Relaxed crystal structures

KAgZrS3 (P21/m), relaxed in r2SCAN:
{"group": "P2_1/m", "cell": {"a": 8.339, "b": 3.86, "c": 9.355, "beta": 108.72}, "sites": [["K", "2e", 0.2322, 0.25, 0.2644], ["Ag", "2e", 0.0746, 0.25, 0.6065], ["Zr", "2e", 0.6834, 0.25, 0.1568], ["S", "2e", 0.1237, 0.25, 0.8817], ["S", "2e", 0.5361, 0.25, 0.8603], ["S", "2e", 0.7423, 0.25, 0.439]]}

KAgZrS3 (Cmcm), relaxed in r2SCAN:
{"group": "Cmcm", "cell": {"a": 3.844, "b": 14.243, "c": 10.13}, "sites": [["K", "4c", 0, 0.7393, 0.25], ["Ag", "4c", 0, 0.4466, 0.25], ["Zr", "4a", 0, 0, 0], ["S", "8f", 0, 0.3768, 0.0308], ["S", "4c", 0, 0.0615, 0.25]]}
